Relaxed structures: P-6m2 ZrTe(10-10) on Pm-3m Cu3Au(110)

4 cells of ZrTe(10-10) on 3 of Cu3Au(110), with [1-210] along [001]; the film is strained by +2.0% and −1.6% in the plane and −0.4% along its normal. The learned potential PET-MAD placed the film on the substrate, for up to three pairs of terminations. DFT then relaxed up to 6 Å on each side of the interface, with the rest of the substrate held and the rest of the film rigid, and the same atoms of each slab alone.

The interface (15 Au, 45 Cu, 16 Te and 16 Zr atoms), relaxed in r2SCAN+rVV10:
92
Lattice="3.726 0 0 0 15.8079 0 0 0 38.4" pbc="T T F"
Au 0.001 2.634 7.135
Au 0.001 7.903 7.135
Au 0.001 13.173 7.135
Cu 3.724 0 7.211
Cu 3.724 5.269 7.211
Cu 3.724 10.538 7.211
Cu 1.863 1.32 8.397
Cu 1.863 3.95 8.395
Cu 1.863 6.589 8.397
Cu 1.863 9.22 8.395
Cu 1.863 11.858 8.397
Cu 1.863 14.489 8.395
Cu 3.716 2.634 9.746
Cu 3.716 7.904 9.746
Cu 3.716 13.173 9.746
Au 0.002 -0.001 9.768
Au 0.002 5.269 9.768
Au 0.002 10.538 9.768
Cu 1.863 1.324 11.047
Cu 1.863 3.948 11.05
Cu 1.863 6.593 11.047
Cu 1.863 9.217 11.05
Cu 1.863 11.863 11.047
Cu 1.863 14.487 11.05
Cu 0 0 12.363
Au 0 2.635 12.363
Cu 0 5.269 12.363
Au 0 7.904 12.363
Cu 0 10.539 12.363
Au 0 13.173 12.363
Cu 1.863 1.317 13.68
Cu 1.863 3.952 13.68
Cu 1.863 6.587 13.68
Cu 1.863 9.221 13.68
Cu 1.863 11.856 13.68
Cu 1.863 14.491 13.68
Au 3.725 0 14.986
Cu 0 2.632 14.98
Au 3.725 5.269 14.999
Cu 3.725 7.906 14.98
Au 3.725 10.538 14.986
Cu 3.725 13.173 14.993
Cu 1.862 1.3 16.311
Cu 1.861 3.958 16.321
Cu 1.861 6.579 16.32
Cu 1.861 9.236 16.311
Cu 1.861 11.837 16.306
Cu 1.861 14.508 16.307
Cu 3.724 0 17.636
Au 3.724 2.629 17.611
Cu 3.724 5.268 17.638
Au 3.724 7.906 17.61
Cu 3.723 10.535 17.636
Au 3.724 13.171 17.593
Cu 1.859 1.261 18.9
Cu 1.86 3.99 18.865
Cu 1.86 6.545 18.865
Cu 1.859 9.273 18.9
Cu 1.86 11.763 18.86
Cu 1.86 14.579 18.861
Te 3.718 5.269 20.602
Te 3.717 13.173 20.626
Te 3.719 1.326 20.759
Te 3.718 9.211 20.759
Zr 1.855 3.296 21.882
Zr 1.855 7.241 21.882
Zr 1.855 11.19 21.856
Zr 1.855 15.155 21.857
Te 1.853 1.311 24.015
Te 1.853 5.268 24.001
Te 1.853 9.225 24.015
Te 1.853 13.172 23.985
Zr 3.716 3.294 25.085
Zr 3.716 7.243 25.085
Zr 3.716 11.203 25.086
Zr 3.716 15.142 25.086
Te 3.715 1.317 27.258
Te 3.715 5.269 27.258
Te 3.715 9.22 27.258
Te 3.715 13.172 27.258
Zr 1.851 3.292 28.378
Zr 1.851 7.244 28.378
Zr 1.851 11.196 28.378
Zr 1.851 15.148 28.378
Te 1.842 1.317 30.571
Te 1.842 5.269 30.571
Te 1.842 9.222 30.571
Te 1.842 13.173 30.571
Zr 3.704 3.295 31.294
Zr 3.704 7.247 31.294
Zr 3.704 11.199 31.294
Zr 3.704 15.151 31.294

The strained slab of P-6m2 ZrTe(10-10) alone (16 Te and 16 Zr atoms), relaxed in r2SCAN+rVV10:
32
Lattice="3.726 0 0 0 15.8079 0 0 0 24" pbc="T T F"
Te 3.713 1.315 6.692
Te 3.713 5.267 6.693
Te 3.713 9.219 6.692
Te 3.713 13.171 6.692
Zr 1.85 3.291 7.934
Zr 1.85 7.243 7.934
Zr 1.85 11.195 7.934
Zr 1.85 15.147 7.934
Te 1.851 1.315 10.066
Te 1.85 5.267 10.066
Te 1.85 9.219 10.066
Te 1.851 13.171 10.066
Zr 3.714 3.291 11.153
Zr 3.714 7.243 11.153
Zr 3.714 11.194 11.153
Zr 3.714 15.146 11.153
Te 3.714 1.315 13.32
Te 3.714 5.266 13.32
Te 3.714 9.219 13.32
Te 3.714 13.171 13.32
Zr 1.85 3.291 14.441
Zr 1.85 7.242 14.441
Zr 1.85 11.194 14.441
Zr 1.85 15.146 14.441
Te 1.842 1.315 16.634
Te 1.842 5.268 16.634
Te 1.842 9.22 16.634
Te 1.842 13.171 16.634
Zr 3.703 3.293 17.356
Zr 3.703 7.245 17.356
Zr 3.703 11.197 17.356
Zr 3.703 15.149 17.356

The interface (15 Au, 45 Cu, 16 Te and 16 Zr atoms), relaxed in r2SCAN+rVV10:
92
Lattice="3.726 0 0 0 15.8079 0 0 0 38.4" pbc="T T F"
Cu 1.862 1.419 7.12
Cu 1.863 3.848 7.121
Cu 1.862 6.688 7.12
Cu 1.863 9.117 7.121
Cu 1.862 11.957 7.12
Cu 1.863 14.386 7.121
Au 0 -0.001 8.152
Cu 3.725 2.635 8.207
Au 0 5.269 8.152
Cu 3.725 7.904 8.207
Au 0 10.538 8.152
Cu 3.725 13.173 8.207
Cu 1.863 1.297 9.585
Cu 1.863 3.973 9.586
Cu 1.863 6.566 9.585
Cu 1.863 9.242 9.586
Cu 1.863 11.836 9.585
Cu 1.863 14.512 9.586
Cu 3.725 0 10.842
Cu 3.725 5.269 10.842
Cu 3.725 10.539 10.842
Au 0.001 2.634 10.864
Au 0.001 7.904 10.864
Au 0.001 13.173 10.864
Cu 1.863 1.317 12.163
Cu 1.863 3.952 12.163
Cu 1.863 6.587 12.163
Cu 1.863 9.221 12.163
Cu 1.863 11.856 12.163
Cu 1.863 14.491 12.163
Au 0 0 13.48
Cu 0 2.635 13.48
Au 0 5.269 13.48
Cu 0 7.904 13.48
Au 0 10.539 13.48
Cu 0 13.173 13.48
Cu 1.863 1.308 14.782
Cu 1.863 3.959 14.78
Cu 1.863 6.593 14.792
Cu 1.863 9.215 14.779
Cu 1.863 11.861 14.778
Cu 1.863 14.483 14.794
Cu 0 -0.001 16.11
Au 0 2.632 16.09
Cu 0 5.266 16.109
Au 0 7.903 16.123
Cu 3.725 10.537 16.101
Au 0 13.17 16.123
Cu 1.863 1.317 17.373
Cu 1.863 3.947 17.372
Cu 1.863 6.572 17.378
Cu 1.863 9.219 17.402
Cu 1.863 11.851 17.403
Cu 1.863 14.499 17.38
Au 3.725 0.052 18.719
Cu 3.725 2.63 18.728
Au 0 5.208 18.717
Cu 0 7.883 18.746
Au 3.725 10.534 18.71
Cu 3.725 13.184 18.748
Te 1.861 6.676 20.62
Te 1.862 14.353 20.617
Te 1.862 2.614 20.655
Te 1.862 10.514 20.825
Zr 3.724 0.604 21.787
Zr 3.724 4.619 21.789
Zr 3.725 8.561 21.903
Zr 3.725 12.468 21.902
Te 3.724 2.61 23.939
Te 3.724 6.543 23.978
Te 3.724 14.485 23.976
Te 3.724 10.515 24.054
Zr 1.861 0.643 25.058
Zr 1.861 4.577 25.058
Zr 1.861 8.525 25.085
Zr 1.861 12.505 25.084
Te 1.86 2.61 27.242
Te 1.86 6.562 27.242
Te 1.86 10.514 27.242
Te 1.86 14.466 27.242
Zr 3.723 0.634 28.363
Zr 3.723 4.586 28.363
Zr 3.723 8.538 28.363
Zr 3.723 12.49 28.363
Te 3.714 2.611 30.556
Te 3.714 6.563 30.556
Te 3.714 10.515 30.556
Te 3.714 14.467 30.556
Zr 1.849 0.637 31.278
Zr 1.849 4.589 31.278
Zr 1.849 8.541 31.278
Zr 1.849 12.493 31.278
